Relaxed crystal structures

LiV5O7F (R3m), relaxed in r2SCAN+U:
{"group": "R3m", "cell": {"a": 6.005, "c": 14.336}, "sites": [["Li", "3a", 0, 0, 0], ["V", "3a", 0, 0, 0.2329], ["V", "3a", 0, 0, 0.6257], ["V", "9b", 0.1637, 0.8363, 0.4446], ["O", "3a", 0, 0, 0.3669], ["O", "9b", 0.157, 0.843, 0.7113], ["O", "9b", 0.1794, 0.8206, 0.1982], ["F", "3a", 0, 0, 0.863]]}

LiV2O2F2 (I41md), relaxed in r2SCAN+U:
{"group": "I4_1md", "cell": {"a": 6.008, "c": 8.688}, "sites": [["Li", "4a", 0, 0, 0], ["V", "8b", 0, 0.2216, 0.6464], ["O", "8b", 0, 0.2607, 0.8772], ["F", "8b", 0, 0.2222, 0.3946]]}

LiV4O4F (I4/m), relaxed in r2SCAN+U:
{"group": "I4/m", "cell": {"a": 6.824, "c": 4.29}, "sites": [["Li", "2a", 0, 0, 0], ["F", "2b", 0, 0, 0.5], ["V", "8h", 0.3919, 0.19, 0], ["O", "8h", 0.1019, 0.301, 0]]}

Li2V3O5 (P42/m), relaxed in r2SCAN+U:
{"group": "P4_2/m", "cell": {"a": 6.591, "c": 4.187}, "sites": [["Li", "4j", 0.4126, 0.675, 0], ["V", "2c", 0, 0.5, 0], ["V", "4j", 0.2109, 0.1033, 0], ["O", "2d", 0, 0.5, 0.5], ["O", "4j", 0.091, 0.8036, 0], ["O", "4j", 0.279, 0.3978, 0]]}

Li2V3O5 (P42/m), relaxed in HSE06:
{"group": "P4_2/m", "cell": {"a": 6.506, "c": 4.214}, "sites": [["Li", "4j", 0.4174, 0.6762, 0], ["V", "2c", 0, 0.5, 0], ["V", "4j", 0.2038, 0.101, 0], ["O", "2d", 0, 0.5, 0.5], ["O", "4j", 0.0963, 0.7946, 0], ["O", "4j", 0.2829, 0.3924, 0]]}

Li2V3O5 (P41), relaxed in r2SCAN+U:
{"group": "P4_1", "cell": {"a": 6.6, "c": 8.368}, "sites": [["Li", "4a", 0.4119, 0.6764, 0], ["Li", "4a", 0.5872, 0.3244, -0.0036], ["V", "4a", -0.0028, 0.5009, -0.0016], ["V", "4a", 0.2073, 0.1072, -0.0011], ["V", "4a", 0.7881, 0.8992, -0.0024], ["O", "4a", 0.4895, 0.0044, -0.0015], ["O", "4a", 0.2797, 0.3937, -0.0013], ["O", "4a", 0.7219, 0.5994, -0.0022], ["O", "4a", 0.0945, 0.8064, 0.9961], ["O", "4a", 0.9112, 0.199, 0.0003]]}

Li2V3O5 (C2/m), relaxed in r2SCAN+U:
{"group": "C2/m", "cell": {"a": 9.828, "b": 2.901, "c": 7.236, "beta": 119.1}, "sites": [["Li", "4i", 0.2033, 0, 0.8144], ["V", "2a", 0, 0, 0], ["V", "4i", 0.4004, 0, 0.5976], ["O", "2c", 0, 0, 0.5], ["O", "4i", 0.195, 0, 0.2986], ["O", "4i", 0.4083, 0, 0.0974]]}

Li2V3O5 (P-1), relaxed in r2SCAN+U:
{"group": "P-1", "cell": {"a": 5.125, "b": 5.8, "c": 7.239, "alpha": 89.98, "beta": 117.82, "gamma": 73.58}, "sites": [["Li", "2i", 0.4073, 0.6473, 0.8137], ["Li", "2i", 0.405, 0.1493, 0.8148], ["V", "2i", 0, 0.7505, 0.0018], ["V", "2i", 0.1983, 0.959, 0.4024], ["V", "2i", 0.201, 0.4408, 0.4022], ["O", "2i", 0.9947, 0.253, 0.5026], ["O", "2i", 0.3942, 0.1512, 0.2959], ["O", "2i", 0.3855, 0.6538, 0.3015], ["O", "2i", 0.8171, 0.544, 0.0976], ["O", "2i", 0.8164, 0.0474, 0.0971]]}

Li2V3O5 (P41), relaxed in r2SCAN+U:
{"group": "P4_1", "cell": {"a": 6.495, "c": 8.553}, "sites": [["Li", "4a", 0.3895, 0.7061, -0.019], ["Li", "4a", 0.1994, 0.0955, 0], ["V", "4a", 0.804, 0.8937, -0.0085], ["V", "4a", 0.595, 0.3085, -0.0044], ["V", "4a", 0.0022, 0.4972, -0.0065], ["O", "4a", 0.5093, 0.0068, -0.0069], ["O", "4a", 0.3024, 0.3987, 0.9876], ["O", "4a", 0.0954, 0.7992, -0.0016], ["O", "4a", 0.8911, 0.1954, 0.9882], ["O", "4a", 0.6983, 0.6021, -0.0012]]}
